Relaxed structures from a DFT study of interstitial H at the 30° Shockley partial in Si (Fd-3m)

They can include metastable forms and reference structures, such as a clean host or a free molecule. Learned potentials proposed many of the starting structures, and made any amorphous part.

The defect in the dipole's cell (HSi576, charge +1), relaxed in r2SCAN:
577
Lattice="20.5541 -18.8822 0.9265 19.5229 18.8822 -0.7957 0 0 15.3992" pbc="T T T"
Si 11.998 9.024 -0.316
Si 27.568 9.826 -0.266
Si 16.501 5.886 -0.15
Si 25.382 6.674 -0.178
Si 25.363 9.022 -0.185
Si 14.238 9.803 -0.198
Si 14.27 12.17 -0.172
Si 16.55 3.53 -0.086
Si 23.224 3.533 -0.076
Si 23.172 5.885 -0.127
Si 18.726 6.666 -0.123
Si 18.709 9.022 -0.136
Si 20.932 9.806 -0.133
Si 20.942 12.162 -0.103
Si 23.161 12.949 -0.131
Si 16.509 12.951 -0.11
Si 23.195 15.305 -0.064
Si 21.017 2.741 -0.049
Si 16.567 15.31 -0.036
Si 18.808 16.107 -0.014
Si 12.379 -0.412 0.14
Si 18.912 -0.398 0.08
Si 14.551 0.388 0.067
Si 21.115 0.388 0.058
Si 12.422 -2.779 0.265
Si 25.745 -2.735 0.259
Si 28.075 -6.669 0.411
Si 10.289 -6.034 0.435
Si 10.284 -3.726 0.436
Si 30.338 -5.925 0.531
Si 8.049 -6.725 0.555
Si 5.878 -2.773 0.672
Si 30.511 -3.585 0.784
Si 5.952 -0.392 0.85
Si 32.709 -2.711 0.892
Si 3.788 0.409 0.942
Si 39.554 -0.407 1.069
Si 37.364 0.399 1.123
Si 4.064 2.763 1.164
Si 6.332 3.527 1.244
Si 32.838 -0.36 1.3
Si 6.376 5.892 1.32
Si 33.119 3.611 1.435
Si 33.135 5.95 1.48
Si 8.626 6.642 1.519
Si 30.911 2.877 1.648
Si 28.701 6.719 1.606
Si 28.689 9.057 1.63
Si 10.884 9.812 1.593
Si 9.185 -0.625 1.717
Si 10.95 2.693 1.68
Si 13.138 5.877 1.682
Si 26.506 5.899 1.733
Si 15.362 9.026 1.741
Si 24.254 9.801 1.749
Si 24.349 2.748 1.847
Si 13.174 3.514 1.762
Si 26.547 3.545 1.781
Si 19.843 5.881 1.81
Si 15.369 6.664 1.76
Si 22.059 6.665 1.799
Si 22.039 9.017 1.788
Si 17.593 9.807 1.786
Si 24.255 12.149 1.776
Si 17.613 12.166 1.818
Si 19.841 12.953 1.832
Si 28.846 -0.371 1.93
Si 24.473 0.394 1.936
Si 17.679 2.743 1.862
Si 19.896 3.526 1.866
Si 19.891 15.31 1.905
Si 22.115 16.107 1.885
Si 15.595 -0.401 2.041
Si 22.269 -0.4 1.973
Si 11.246 0.367 2.037
Si 17.8 0.391 2.002
Si 17.965 -16.114 2.097
Si 20.191 -15.319 2.079
Si 20.173 -3.537 2.111
Si 15.723 -2.754 2.127
Si 22.39 -2.752 2.117
Si 20.239 -12.962 2.151
Si 15.823 -12.156 2.205
Si 22.469 -12.18 2.168
Si 15.822 -9.807 2.23
Si 22.484 -9.821 2.197
Si 18.038 -9.026 2.192
Si 24.717 -9.045 2.245
Si 18.014 -6.673 2.179
Si 24.702 -6.683 2.223
Si 13.57 -5.905 2.242
Si 20.231 -5.891 2.169
Si 13.526 -3.552 2.192
Si 26.892 -3.539 2.219
Si 11.388 -9.064 2.348
Si 26.935 -5.899 2.309
Si 9.169 -2.884 2.328
Si 30.901 0.619 2.267
Si 29.201 -9.857 2.406
Si 11.375 -6.726 2.371
Si 29.102 -2.69 2.378
Si 31.475 -6.693 2.503
Si 6.943 -5.955 2.5
Si 6.961 -3.617 2.547
Si 33.72 -5.919 2.677
Si 7.256 0.364 2.698
Si 33.807 -3.558 2.798
Si 36.055 -2.773 2.841
Si 2.718 -0.406 2.861
Si 0.527 0.399 2.914
Si 36.301 -0.415 3.047
Si 34.139 0.391 3.145
Si 7.477 2.705 3.152
Si 34.204 2.772 3.312
Si 32.029 6.719 3.424
Si 9.748 3.43 3.537
Si 29.793 3.719 3.538
Si 9.753 5.821 3.479
Si 29.789 6.028 3.541
Si 12.002 9.016 3.546
Si 11.991 6.638 3.583
Si 27.582 9.812 3.583
Si 14.317 2.735 3.728
Si 27.655 2.771 3.705
Si 16.496 5.882 3.701
Si 23.182 5.884 3.72
Si 18.721 6.664 3.727
Si 25.393 6.676 3.666
Si 18.709 9.022 3.713
Si 25.369 9.025 3.662
Si 14.238 9.804 3.658
Si 20.932 9.807 3.716
Si 14.266 12.172 3.691
Si 20.948 12.165 3.745
Si 16.506 12.95 3.749
Si 23.169 12.952 3.717
Si 27.696 0.402 3.826
Si 21.025 2.742 3.798
Si 16.543 3.524 3.766
Si 23.233 3.53 3.771
Si 16.571 15.308 3.84
Si 23.216 15.309 3.781
Si 18.954 -0.396 3.917
Si 25.523 -0.398 3.905
Si 14.437 0.385 3.947
Si 21.158 0.39 3.895
Si 18.804 16.107 3.85
Si 21.276 -16.115 3.997
Si 16.888 -15.311 4.047
Si 23.518 -15.323 4.022
Si 19.053 -2.75 4.025
Si 12.225 -0.429 4.046
Si 16.919 -12.955 4.112
Si 23.575 -12.964 4.096
Si 19.138 -12.171 4.085
Si 19.144 -9.815 4.114
Si 21.368 -9.035 4.118
Si 21.347 -6.678 4.103
Si 16.902 -5.892 4.105
Si 23.572 -5.9 4.132
Si 16.846 -3.54 4.051
Si 23.519 -3.544 4.063
Si 12.414 -2.775 4.122
Si 25.737 -2.745 4.103
Si 25.818 -12.191 4.162
Si 12.509 -9.832 4.244
Si 25.842 -9.823 4.184
Si 14.713 -9.028 4.164
Si 14.692 -6.679 4.155
Si 28.084 -9.047 4.303
Si 28.092 -6.667 4.258
Si 10.245 -5.914 4.292
Si 10.224 -3.554 4.3
Si 30.362 -3.463 4.327
Si 8.046 -6.724 4.407
Si 30.332 -5.853 4.365
Si 5.919 -2.792 4.514
Si 6.132 -0.43 4.637
Si 32.645 -2.729 4.68
Si 3.925 0.391 4.746
Si 30.939 0.614 4.721
Si 32.991 -0.397 5.036
Si 39.498 -0.407 4.962
Si 37.308 0.399 5.03
Si 4.083 2.755 5.003
Si 6.346 3.517 5.077
Si 6.385 5.885 5.161
Si 33.135 3.617 5.256
Si 33.141 5.954 5.325
Si 30.934 2.869 5.369
Si 8.631 6.641 5.365
Si 10.877 9.834 5.436
Si 10.922 2.678 5.546
Si 13.13 5.862 5.538
Si 28.697 6.725 5.503
Si 28.688 9.061 5.503
Si 13.159 3.496 5.618
Si 26.54 3.55 5.628
Si 26.5 5.902 5.588
Si 15.363 6.656 5.612
Si 22.061 6.665 5.643
Si 15.361 9.018 5.592
Si 22.038 9.017 5.635
Si 17.594 9.801 5.637
Si 24.253 9.8 5.596
Si 24.251 12.148 5.629
Si 28.988 -0.356 5.681
Si 17.683 2.744 5.707
Si 24.343 2.747 5.704
Si 19.898 3.528 5.711
Si 19.845 5.882 5.657
Si 17.618 12.16 5.668
Si 19.846 12.95 5.68
Si 22.129 16.107 5.729
Si 15.63 -0.401 5.845
Si 22.245 -0.401 5.85
Si 17.825 0.392 5.821
Si 24.44 0.393 5.825
Si 19.904 15.308 5.753
Si 20.185 -15.317 5.937
Si 17.958 -16.113 5.958
Si 20.236 -12.96 6.004
Si 22.466 -12.175 6.021
Si 22.485 -9.815 6.047
Si 18.038 -9.025 6.044
Si 18.012 -6.673 6.033
Si 20.228 -5.892 6.021
Si 13.531 -3.556 6.04
Si 20.17 -3.538 5.962
Si 15.728 -2.755 5.967
Si 22.385 -2.754 5.966
Si 11.088 0.347 5.987
Si 15.828 -12.153 6.05
Si 15.823 -9.805 6.08
Si 24.719 -9.036 6.096
Si 24.712 -6.673 6.071
Si 13.575 -5.908 6.085
Si 26.946 -5.882 6.148
Si 26.915 -3.515 6.059
Si 29.148 -2.686 6.146
Si 11.388 -9.066 6.173
Si 11.379 -6.73 6.171
Si 29.203 -9.858 6.254
Si 31.452 -6.665 6.329
Si 9.143 -2.874 6.306
Si 6.937 -5.958 6.354
Si 6.943 -3.622 6.426
Si 33.697 -5.902 6.529
Si 33.742 -3.533 6.621
Si 36.003 -2.764 6.688
Si 2.78 -0.405 6.659
Si 0.588 0.399 6.726
Si 7.09 0.393 6.652
Si 36.159 -0.4 6.939
Si 9.141 -0.622 6.962
Si 33.953 0.425 7.048
Si 7.448 2.723 7.022
Si 34.162 2.787 7.167
Si 9.746 5.827 7.332
Si 32.031 6.72 7.271
Si 9.732 3.439 7.393
Si 29.85 3.553 7.371
Si 29.831 5.913 7.382
Si 11.985 6.644 7.431
Si 11.996 9.023 7.386
Si 27.567 9.827 7.432
Si 27.659 2.774 7.545
Si 25.379 6.678 7.514
Si 25.362 9.025 7.511
Si 14.235 9.806 7.502
Si 14.263 12.174 7.527
Si 27.843 0.428 7.614
Si 14.332 2.734 7.575
Si 21.015 2.742 7.648
Si 16.551 3.53 7.614
Si 23.222 3.534 7.619
Si 16.502 5.885 7.551
Si 23.171 5.886 7.57
Si 18.727 6.666 7.577
Si 18.71 9.022 7.565
Si 20.933 9.805 7.567
Si 20.943 12.162 7.598
Si 23.162 12.949 7.57
Si 16.505 12.951 7.59
Si 23.197 15.305 7.638
Si 25.632 -0.393 7.722
Si 16.563 15.31 7.668
Si 18.805 16.107 7.689
Si 21.291 -16.115 7.841
Si 12.379 -0.412 7.839
Si 18.91 -0.398 7.777
Si 14.551 0.387 7.767
Si 21.112 0.389 7.752
Si 16.864 -15.315 7.901
Si 23.531 -15.324 7.863
Si 23.581 -12.965 7.94
Si 19.132 -12.173 7.937
Si 16.835 -3.538 7.902
Si 23.524 -3.537 7.906
Si 19.041 -2.751 7.873
Si 25.748 -2.743 7.939
Si 16.909 -12.958 7.963
Si 25.824 -12.196 8.006
Si 19.144 -9.816 7.964
Si 25.844 -9.827 8.03
Si 14.708 -9.032 8.015
Si 21.369 -9.033 7.969
Si 14.681 -6.682 8.008
Si 21.351 -6.676 7.951
Si 16.892 -5.891 7.956
Si 23.577 -5.895 7.977
Si 12.422 -2.779 7.965
Si 12.494 -9.816 8.094
Si 28.083 -9.045 8.149
Si 28.088 -6.664 8.101
Si 10.289 -6.034 8.135
Si 10.284 -3.726 8.136
Si 30.337 -3.448 8.134
Si 30.323 -5.84 8.209
Si 8.049 -6.724 8.254
Si 5.88 -2.773 8.373
Si 32.603 -2.714 8.54
Si 5.953 -0.393 8.55
Si 3.789 0.409 8.643
Si 39.553 -0.408 8.771
Si 37.363 0.399 8.825
Si 4.065 2.763 8.864
Si 6.333 3.528 8.944
Si 32.826 -0.372 8.982
Si 6.377 5.892 9.019
Si 33.118 3.614 9.131
Si 33.135 5.952 9.178
Si 8.626 6.643 9.218
Si 30.907 2.887 9.341
Si 28.7 6.724 9.303
Si 28.689 9.061 9.329
Si 10.876 9.833 9.281
Si 9.186 -0.625 9.417
Si 10.95 2.692 9.38
Si 13.138 5.877 9.382
Si 26.501 5.913 9.426
Si 15.361 9.027 9.44
Si 24.255 9.8 9.449
Si 24.344 2.752 9.543
Si 13.174 3.513 9.462
Si 26.536 3.565 9.464
Si 19.844 5.88 9.51
Si 15.369 6.665 9.46
Si 22.06 6.664 9.498
Si 22.04 9.017 9.488
Si 17.592 9.807 9.486
Si 24.256 12.148 9.476
Si 17.611 12.167 9.517
Si 19.84 12.953 9.532
Si 28.831 -0.362 9.619
Si 24.464 0.398 9.622
Si 17.679 2.743 9.561
Si 19.896 3.526 9.565
Si 19.89 15.309 9.605
Si 22.115 16.107 9.586
Si 15.595 -0.401 9.74
Si 22.262 -0.398 9.668
Si 11.246 0.366 9.736
Si 17.8 0.391 9.701
Si 17.966 -16.114 9.797
Si 20.191 -15.319 9.78
Si 20.166 -3.537 9.806
Si 15.724 -2.754 9.827
Si 22.378 -2.751 9.802
Si 20.239 -12.962 9.851
Si 15.823 -12.155 9.904
Si 22.469 -12.18 9.867
Si 15.821 -9.806 9.929
Si 22.484 -9.821 9.896
Si 18.037 -9.026 9.892
Si 24.717 -9.043 9.942
Si 18.013 -6.674 9.878
Si 24.703 -6.681 9.919
Si 13.571 -5.905 9.942
Si 20.23 -5.891 9.867
Si 13.526 -3.552 9.891
Si 26.89 -3.531 9.902
Si 30.894 0.626 9.942
Si 11.388 -9.062 10.047
Si 26.934 -5.894 9.994
Si 9.171 -2.884 10.028
Si 29.109 -2.693 9.961
Si 29.201 -9.857 10.101
Si 11.376 -6.725 10.07
Si 31.455 -6.666 10.165
Si 6.944 -5.956 10.2
Si 6.963 -3.618 10.247
Si 33.702 -5.908 10.368
Si 33.747 -3.543 10.448
Si 7.257 0.365 10.398
Si 36.015 -2.772 10.525
Si 2.717 -0.407 10.561
Si 0.527 0.399 10.614
Si 36.29 -0.417 10.743
Si 34.125 0.387 10.833
Si 7.478 2.705 10.851
Si 34.2 2.768 11.007
Si 32.029 6.721 11.122
Si 9.748 3.431 11.237
Si 29.792 3.729 11.232
Si 9.754 5.822 11.177
Si 29.788 6.036 11.239
Si 11.997 9.025 11.233
Si 11.989 6.644 11.28
Si 27.583 9.812 11.283
Si 14.318 2.734 11.428
Si 27.641 2.811 11.389
Si 16.496 5.882 11.4
Si 23.182 5.885 11.42
Si 18.722 6.664 11.427
Si 25.392 6.677 11.368
Si 18.709 9.021 11.412
Si 25.369 9.026 11.363
Si 14.234 9.809 11.353
Si 20.932 9.807 11.415
Si 14.26 12.179 11.377
Si 20.948 12.164 11.444
Si 16.5 12.953 11.445
Si 23.17 12.951 11.417
Si 27.659 0.455 11.475
Si 21.025 2.743 11.498
Si 16.543 3.524 11.466
Si 23.232 3.532 11.47
Si 16.551 15.312 11.523
Si 23.217 15.308 11.481
Si 18.791 16.107 11.544
Si 18.953 -0.396 11.617
Si 25.505 -0.387 11.597
Si 14.438 0.385 11.648
Si 21.156 0.39 11.594
Si 21.276 -16.115 11.697
Si 16.885 -15.313 11.745
Si 23.518 -15.323 11.722
Si 23.492 -3.545 11.75
Si 19.053 -2.749 11.725
Si 12.226 -0.429 11.746
Si 16.917 -12.956 11.811
Si 23.574 -12.964 11.795
Si 19.137 -12.172 11.785
Si 19.143 -9.816 11.813
Si 21.367 -9.036 11.817
Si 21.345 -6.679 11.802
Si 16.902 -5.891 11.804
Si 23.571 -5.901 11.827
Si 16.846 -3.54 11.751
Si 12.415 -2.775 11.823
Si 25.701 -2.738 11.763
Si 25.817 -12.191 11.861
Si 12.509 -9.83 11.943
Si 25.84 -9.824 11.881
Si 14.714 -9.027 11.864
Si 14.692 -6.678 11.855
Si 28.086 -6.669 11.943
Si 30.37 -3.472 11.911
Si 28.082 -9.049 11.998
Si 10.245 -5.914 11.992
Si 30.324 -5.857 12.049
Si 10.225 -3.554 12
Si 8.047 -6.724 12.107
Si 5.92 -2.792 12.214
Si 6.132 -0.43 12.337
Si 32.634 -2.722 12.372
Si 3.925 0.391 12.446
Si 30.941 0.633 12.39
Si 32.981 -0.395 12.733
Si 39.494 -0.407 12.659
Si 37.302 0.398 12.725
Si 4.084 2.755 12.703
Si 6.347 3.518 12.777
Si 6.385 5.886 12.86
Si 33.136 3.618 12.953
Si 33.141 5.955 13.024
Si 30.932 2.878 13.064
Si 8.631 6.642 13.064
Si 10.876 9.834 13.131
Si 10.922 2.679 13.245
Si 13.129 5.865 13.234
Si 28.697 6.725 13.205
Si 28.688 9.061 13.204
Si 28.945 -0.254 13.325
Si 13.159 3.498 13.316
Si 26.539 3.552 13.333
Si 26.5 5.905 13.292
Si 15.363 6.657 13.31
Si 22.062 6.664 13.344
Si 15.36 9.02 13.287
Si 22.039 9.017 13.336
Si 17.592 9.803 13.334
Si 24.253 9.798 13.299
Si 24.251 12.146 13.33
Si 17.684 2.744 13.407
Si 24.342 2.751 13.405
Si 19.899 3.528 13.412
Si 19.846 5.881 13.357
Si 17.616 12.162 13.362
Si 19.845 12.951 13.377
Si 19.899 15.308 13.446
Si 22.126 16.107 13.425
Si 28.941 -2.583 13.479
Si 15.631 -0.401 13.545
Si 17.826 0.392 13.522
Si 24.434 0.398 13.525
Si 20.183 -15.319 13.636
Si 22.241 -0.401 13.551
Si 17.954 -16.115 13.656
Si 20.234 -12.961 13.704
Si 15.828 -12.152 13.749
Si 22.465 -12.176 13.72
Si 22.483 -9.817 13.747
Si 18.038 -9.025 13.743
Si 18.012 -6.673 13.733
Si 20.229 -5.892 13.721
Si 13.533 -3.556 13.74
Si 20.17 -3.538 13.664
Si 26.816 -3.538 13.735
Si 15.729 -2.755 13.669
Si 22.384 -2.752 13.668
Si 11.089 0.347 13.687
Si 15.823 -9.804 13.779
Si 24.717 -9.041 13.794
Si 24.705 -6.679 13.77
Si 13.576 -5.908 13.785
Si 26.945 -5.901 13.84
Si 11.389 -9.066 13.873
Si 11.379 -6.73 13.872
Si 29.201 -9.857 13.95
Si 31.462 -6.663 14.012
Si 9.144 -2.874 14.005
Si 6.937 -5.959 14.054
Si 6.944 -3.622 14.125
Si 33.704 -5.906 14.228
Si 33.738 -3.54 14.31
Si 36 -2.763 14.383
Si 2.779 -0.405 14.357
Si 0.587 0.399 14.423
Si 7.091 0.393 14.351
Si 36.156 -0.399 14.637
Si 9.141 -0.622 14.661
Si 33.949 0.423 14.746
Si 7.448 2.723 14.721
H 29.844 -2.872 14.843
Si 34.158 2.787 14.866
Si 9.746 5.827 15.031
Si 32.031 6.718 14.971
Si 9.732 3.439 15.093
Si 29.854 3.547 15.075
Si 29.832 5.909 15.084
Si 11.985 6.644 15.129
Si 27.838 0.418 15.326
Si 14.331 2.735 15.274
Si 27.663 2.769 15.25
Si 25.625 -0.389 15.423
Si 21.29 -16.115 15.54
Si 16.862 -15.317 15.6
Si 23.53 -15.325 15.562
Si 23.58 -12.966 15.639
Si 19.131 -12.174 15.637
Si 16.838 -3.538 15.603
Si 23.522 -3.539 15.612
Si 19.045 -2.751 15.577
Si 16.908 -12.959 15.663
Si 25.823 -12.198 15.705
Si 19.144 -9.817 15.664
Si 25.842 -9.829 15.73
Si 14.708 -9.032 15.715
Si 21.369 -9.034 15.669
Si 14.682 -6.683 15.708
Si 21.351 -6.677 15.652
Si 16.892 -5.891 15.656
Si 23.578 -5.896 15.68
Si 12.494 -9.817 15.794
Si 28.082 -9.051 15.848
